Relaxed structures from a DFT study of gaseous Ge(OEt)4; name: tetraethoxygermane

They can include metastable forms and fragments. An ion may have rearranged or come apart. Learned potentials proposed many of the starting structures.

The neutral form of Ge(OEt)4 (8 C, 1 Ge, 20 H and 4 O atoms, singlet), relaxed in ωB97X-D3(BJ):
33
pbc="F F F"
Ge 0.011 0.006 0.007
C -1.996 -2.19 -1.461
C -0.763 -2.56 -0.652
O 0.259 -1.565 -0.736
H -2.47 -1.276 -1.068
H -1.729 -2.011 -2.514
H -2.739 -3.003 -1.421
H -1.034 -2.732 0.404
H -0.313 -3.489 -1.039
C -0.106 0.984 -3.174
C -0.4 1.879 -1.98
O -0.97 1.155 -0.888
H 0.278 1.582 -4.016
H -1.019 0.465 -3.502
H 0.649 0.222 -2.923
H 0.519 2.394 -1.651
H -1.138 2.651 -2.25
C 2.65 -0.618 1.902
C 2.728 -0.083 0.481
O 1.604 0.73 0.143
H 1.784 -1.288 2.028
H 2.55 0.208 2.622
H 3.56 -1.189 2.147
H 3.615 0.561 0.361
H 2.819 -0.916 -0.237
C -0.582 1.816 2.719
C -1.535 0.77 2.162
O -0.848 -0.298 1.507
H 0.14 1.353 3.409
H -1.141 2.592 3.266
H -0.017 2.308 1.911
H -2.113 0.304 2.976
H -2.253 1.238 1.466

The cation of Ge(OEt)4 (8 C, 1 Ge, 20 H and 4 O atoms, charge +1, doublet), relaxed in ωB97X-D3(BJ):
33
pbc="F F F"
Ge 0.02 0.341 0.236
C -1.976 -2.621 -2.095
C -1.675 -1.651 -0.984
O -0.488 -0.982 -1.111
H -2.014 -2.103 -3.064
H -1.205 -3.404 -2.142
H -2.95 -3.099 -1.912
H -2.459 -0.857 -0.832
H -1.688 -2.078 0.056
C -0.353 2.192 -2.479
C -0.596 2.699 -1.072
O -1.034 1.633 -0.185
H -0.083 3.031 -3.139
H -1.257 1.715 -2.888
H 0.483 1.472 -2.508
H 0.307 3.168 -0.652
H -1.412 3.435 -1.045
C 2.519 -1.693 0.048
C 2.725 -0.242 0.434
O 1.681 0.618 -0.09
H 2.445 -1.803 -1.045
H 1.611 -2.109 0.519
H 3.368 -2.299 0.397
H 2.773 -0.119 1.527
H 3.655 0.158 0.006
C 0.227 1.097 3.238
C -0.842 0.101 2.837
O -0.509 -0.583 1.599
H 1.203 0.603 3.366
H -0.039 1.578 4.191
H 0.328 1.907 2.493
H -0.947 -0.697 3.585
H -1.82 0.593 2.713

The anion of Ge(OEt)4 (8 C, 1 Ge, 20 H and 4 O atoms, charge -1, doublet), relaxed in ωB97X-D3(BJ):
33
pbc="F F F"
Ge 0.041 -0.357 -0.624
C -1.385 -3.458 -0.748
C -0.212 -3.131 0.18
O 0.649 -2.153 -0.324
H -2.039 -2.579 -0.859
H -1.019 -3.741 -1.748
H -1.99 -4.291 -0.343
H -0.617 -2.837 1.169
H 0.382 -4.058 0.337
C -0.871 3.07 -2.837
C 0.001 1.965 -2.245
O -0.677 1.323 -1.207
H -0.348 3.6 -3.654
H -1.138 3.805 -2.06
H -1.808 2.647 -3.236
H 0.276 1.252 -3.055
H 0.958 2.4 -1.886
C 2.379 -0.492 1.963
C 2.664 -0.271 0.479
O 1.632 0.426 -0.17
H 1.465 -1.094 2.081
H 2.222 0.472 2.474
H 3.219 -1.018 2.451
H 3.589 0.333 0.371
H 2.851 -1.249 0
C -0.847 1.724 2.037
C -1.734 0.69 1.348
O -1.007 -0.415 0.876
H -0.307 1.27 2.884
H -1.452 2.568 2.417
H -0.106 2.111 1.322
H -2.482 0.306 2.074
H -2.291 1.182 0.531
